Relaxed structures: Si0.0625Ge0.9375/Si on Si0.25Ge0.75(001)

Each layer is strained to the substrate's lattice, and an alloy is one quasirandom cell.

A superlattice of the two layers (Ge45Si51), relaxed in r2SCAN:
96
Lattice="7.9139 0 0 0 7.9139 0 0 0 32.9155" pbc="T T T"
Ge 0.027 -0.001 0.706
Ge 3.929 0.002 0.706
Ge 0.001 3.958 0.683
Ge 3.956 3.955 0.681
Si 1.977 0 2.109
Ge 5.936 0 2.11
Ge 1.978 3.957 2.11
Ge 5.935 3.957 2.11
Ge 1.978 1.95 3.506
Ge 5.936 1.978 3.531
Ge 5.935 5.936 3.532
Ge 1.979 5.964 3.508
Ge 0.005 1.975 4.945
Ge 3.952 1.974 4.943
Ge 3.952 5.94 4.945
Ge 0.005 5.94 4.952
Ge 0 0.007 6.379
Ge 3.957 0.001 6.371
Ge 0.005 3.951 6.373
Ge 3.952 3.956 6.365
Ge 1.983 0.006 7.798
Ge 5.931 0.006 7.797
Ge 1.983 3.952 7.798
Ge 5.931 3.952 7.798
Ge 2.007 1.978 9.234
Ge 5.908 1.974 9.24
Ge 1.979 5.936 9.21
Ge 5.935 5.94 9.216
Ge 0.004 1.973 10.635
Si 3.953 1.974 10.635
Ge 0.004 5.941 10.636
Ge 3.953 5.94 10.636
Ge 3.93 0.029 12.047
Ge 3.957 3.929 12.024
Ge 0 3.956 12.048
Ge 0.027 0.001 12.072
Si 1.984 0.005 13.458
Ge 5.929 0.005 13.461
Ge 1.984 3.952 13.459
Ge 5.93 3.952 13.461
Ge 1.986 5.964 14.85
Ge 1.979 1.95 14.861
Ge 5.935 1.977 14.888
Ge 5.928 5.936 14.877
Ge 0.007 1.973 16.303
Ge 3.95 1.973 16.305
Ge 0.007 5.941 16.291
Ge 3.95 5.941 16.303
Si 3.956 -0.001 17.678
Si 0.007 3.959 17.663
Si 3.95 3.957 17.667
Si 0.001 7.911 17.673
Si 1.978 3.958 18.991
Si 5.936 3.958 18.979
Si 1.978 7.913 18.994
Si 5.936 7.913 18.991
Si 1.978 1.979 20.316
Si 5.936 1.981 20.311
Si 1.978 5.935 20.318
Si 5.936 5.933 20.313
Si -0.001 1.979 21.64
Si 3.958 1.979 21.639
Si -0.001 5.935 21.641
Si 3.958 5.935 21.64
Si -0.001 0 22.966
Si 3.958 0 22.965
Si 0 3.957 22.967
Si 3.957 3.957 22.966
Si 1.979 0 24.291
Si 5.935 0 24.292
Si 1.979 3.957 24.292
Si 5.935 3.957 24.292
Si 1.979 1.979 25.618
Si 5.935 1.978 25.617
Si 1.979 5.935 25.618
Si 5.935 5.935 25.617
Si -0.001 1.979 26.942
Si 3.958 1.979 26.943
Si -0.001 5.935 26.943
Si 3.958 5.935 26.943
Si 0 0 28.266
Si 3.957 0 28.267
Si 3.959 3.957 28.27
Si 7.912 3.956 28.27
Si 1.978 -0.001 29.59
Si 5.936 -0.001 29.592
Si 1.978 3.957 29.591
Si 5.936 3.957 29.602
Si 1.977 1.978 30.913
Si 5.937 1.972 30.924
Si 1.978 5.936 30.915
Si 5.936 5.941 30.925
Si 0.005 1.974 32.239
Si 3.952 1.973 32.236
Si 0.005 5.94 32.238
Si 3.952 5.94 32.237
